Relaxed crystal structures

Sr2P2S6 (P21/c), relaxed in r2SCANh:
{"group": "P2_1/c", "cell": {"a": 6.71, "b": 7.626, "c": 11.43, "beta": 124.24}, "sites": [["Sr", "4e", 0.2091, 0.1132, 0.2492], ["P", "4e", 0.1281, 0.6068, 0.0653], ["S", "4e", 0.0892, 0.2029, 0.9416], ["S", "4e", 0.2791, 0.6874, 0.9634], ["S", "4e", 0.3594, 0.5038, 0.2584]]}
